Relaxed structures: Fm-3m TiN(100) on Pm-3m CsPbBr3(100)

4 cells of TiN(100) on 1 of CsPbBr3(100), with [01-1] along [010]; the film is strained by −1.8% and −1.8% in the plane and +0.8% along its normal. The learned potential PET-MAD placed the film on the substrate, for up to three pairs of terminations. DFT then relaxed up to 6 Å on each side of the interface, with the rest of the substrate held and the rest of the film rigid, and the same atoms of each slab alone.

The interface (12 Br, 4 Cs, 24 N, 4 Pb and 24 Ti atoms), relaxed in r2SCAN+rVV10:
68
Lattice="5.8804 0 0 0 5.8804 0 0 0 48" pbc="T T F"
Br 2.912 2.928 6.922
Cs 5.874 5.877 7.572
Pb 2.93 2.939 9.817
Br 5.871 2.929 10.016
Br 2.921 5.877 10.012
Cs 0 0 12.891
Br 2.94 2.94 12.891
Br 2.94 0 15.831
Br 0 2.94 15.831
Pb 2.94 2.94 15.831
Cs 0 0 18.771
Br 2.94 2.94 18.771
Br 2.94 0 21.712
Br 0 2.94 21.712
Pb 2.94 2.94 21.712
Cs 5.857 5.864 24.564
Br 2.932 2.932 24.652
Br 5.854 2.92 27.466
Br 2.911 5.862 27.466
Pb 2.915 2.922 27.574
N 1.436 1.447 30.356
N 4.381 1.447 30.356
Ti 5.849 2.92 30.422
N 1.436 4.392 30.356
N 4.381 4.392 30.356
Ti 2.908 5.86 30.422
Ti 2.909 2.92 30.521
Ti 5.848 5.86 30.492
Ti 1.441 1.453 32.516
Ti 4.375 1.453 32.515
N 2.908 2.92 32.499
N 5.848 2.92 32.468
Ti 1.441 4.386 32.515
Ti 4.375 4.386 32.515
N 2.908 5.86 32.468
N 5.848 5.86 32.485
N 1.437 1.448 34.648
N 4.38 1.448 34.648
Ti 2.909 2.919 34.601
Ti 5.848 2.919 34.584
N 1.437 4.391 34.648
N 4.38 4.391 34.648
Ti 2.908 5.859 34.584
Ti 5.849 5.859 34.587
N 2.909 2.919 36.735
N 5.85 2.919 36.735
N 2.909 5.859 36.735
N 5.85 5.859 36.735
Ti 1.438 1.45 36.768
Ti 4.378 1.45 36.768
Ti 1.438 4.391 36.768
Ti 4.378 4.391 36.768
N 1.438 1.448 38.878
N 4.378 1.448 38.878
Ti 2.906 2.918 38.855
Ti 5.846 2.918 38.855
N 1.438 4.388 38.878
N 4.378 4.388 38.878
Ti 2.906 5.859 38.855
Ti 5.846 5.859 38.855
Ti 1.438 1.448 40.876
Ti 4.378 1.448 40.876
Ti 1.438 4.388 40.876
Ti 4.378 4.388 40.876
N 2.909 2.92 41.079
N 5.849 2.92 41.079
N 2.909 5.86 41.079
N 5.849 5.86 41.079

The strained slab of Fm-3m TiN(100) alone (24 N and 24 Ti atoms), relaxed in r2SCAN+rVV10:
48
Lattice="5.8804 0 0 0 5.8804 0 0 0 24" pbc="T T F"
N 1.44 1.452 6.627
N 4.38 1.452 6.627
N 1.44 4.392 6.627
N 4.38 4.392 6.627
Ti 2.91 2.922 6.813
Ti 5.85 2.922 6.813
Ti 2.91 5.862 6.813
Ti 5.85 5.862 6.813
Ti 1.44 1.452 8.84
Ti 4.38 1.452 8.84
N 2.91 2.922 8.797
N 5.85 2.922 8.797
Ti 1.44 4.392 8.84
Ti 4.38 4.392 8.84
N 2.91 5.862 8.797
N 5.85 5.862 8.797
Ti 2.91 2.922 10.895
Ti 5.85 2.922 10.895
Ti 2.91 5.862 10.895
Ti 5.851 5.862 10.895
N 1.44 1.452 10.965
N 4.38 1.452 10.965
N 1.44 4.392 10.965
N 4.381 4.392 10.965
N 2.911 2.921 13.05
N 5.851 2.921 13.05
N 2.911 5.862 13.05
N 5.851 5.862 13.05
Ti 1.44 1.453 13.083
Ti 4.38 1.453 13.083
Ti 1.44 4.393 13.083
Ti 4.38 4.393 13.083
N 1.439 1.451 15.193
N 4.38 1.451 15.193
Ti 2.908 2.921 15.17
Ti 5.848 2.921 15.17
N 1.439 4.391 15.193
N 4.38 4.391 15.193
Ti 2.908 5.861 15.17
Ti 5.848 5.861 15.17
Ti 1.44 1.45 17.191
Ti 4.38 1.45 17.191
Ti 1.44 4.39 17.191
Ti 4.38 4.39 17.191
N 2.91 2.922 17.394
N 5.851 2.922 17.394
N 2.91 5.862 17.394
N 5.851 5.862 17.394

The interface (12 Br, 4 Cs, 24 N, 4 Pb and 24 Ti atoms), relaxed in r2SCAN+rVV10:
68
Lattice="5.8804 0 0 0 5.8804 0 0 0 48" pbc="T T F"
Pb 2.93 2.936 6.921
Br 5.873 2.933 7.288
Br 2.932 5.874 7.288
Br 2.932 2.935 9.751
Cs 5.879 5.877 9.77
Br 2.94 0 12.747
Br 0 2.94 12.747
Pb 2.94 2.94 12.747
Cs 0 0 15.687
Br 2.94 2.94 15.687
Br 2.94 0 18.628
Br 0 2.94 18.628
Pb 2.94 2.94 18.628
Cs 0 0 21.568
Br 2.94 2.94 21.568
Br 5.879 2.937 24.426
Br 2.938 5.873 24.425
Pb 2.938 2.932 24.55
Cs 5.877 0.004 26.883
Br 2.938 2.905 27.483
N 1.456 1.416 30.307
N 4.415 1.416 30.307
N 1.456 4.375 30.309
N 4.415 4.375 30.309
Ti 2.936 2.896 30.419
Ti 5.876 2.896 30.491
Ti 2.936 5.836 30.491
Ti 5.876 5.835 30.526
Ti 1.473 1.433 32.51
Ti 4.398 1.433 32.51
N 2.936 2.896 32.456
N 5.876 2.895 32.474
Ti 1.473 4.358 32.51
Ti 4.399 4.359 32.511
N 2.936 5.836 32.474
N 5.876 5.836 32.491
N 1.466 1.426 34.636
N 4.406 1.426 34.636
Ti 2.936 2.895 34.566
Ti 5.876 2.896 34.574
N 1.466 4.365 34.636
N 4.405 4.365 34.637
Ti 2.936 5.836 34.574
Ti 5.876 5.835 34.582
N 2.937 2.895 36.723
N 5.877 2.895 36.723
N 2.937 5.835 36.723
N 5.877 5.835 36.723
Ti 1.466 1.426 36.756
Ti 4.406 1.426 36.756
Ti 1.466 4.367 36.756
Ti 4.406 4.367 36.756
Ti 2.934 2.894 38.843
Ti 5.874 2.894 38.843
Ti 2.934 5.835 38.843
Ti 5.874 5.835 38.843
N 1.466 1.424 38.866
N 4.406 1.424 38.866
N 1.466 4.364 38.866
N 4.406 4.364 38.866
Ti 1.466 1.424 40.864
Ti 4.406 1.424 40.864
Ti 1.466 4.364 40.864
Ti 4.406 4.364 40.864
N 2.936 2.896 41.067
N 5.877 2.896 41.067
N 2.936 5.836 41.067
N 5.877 5.836 41.067
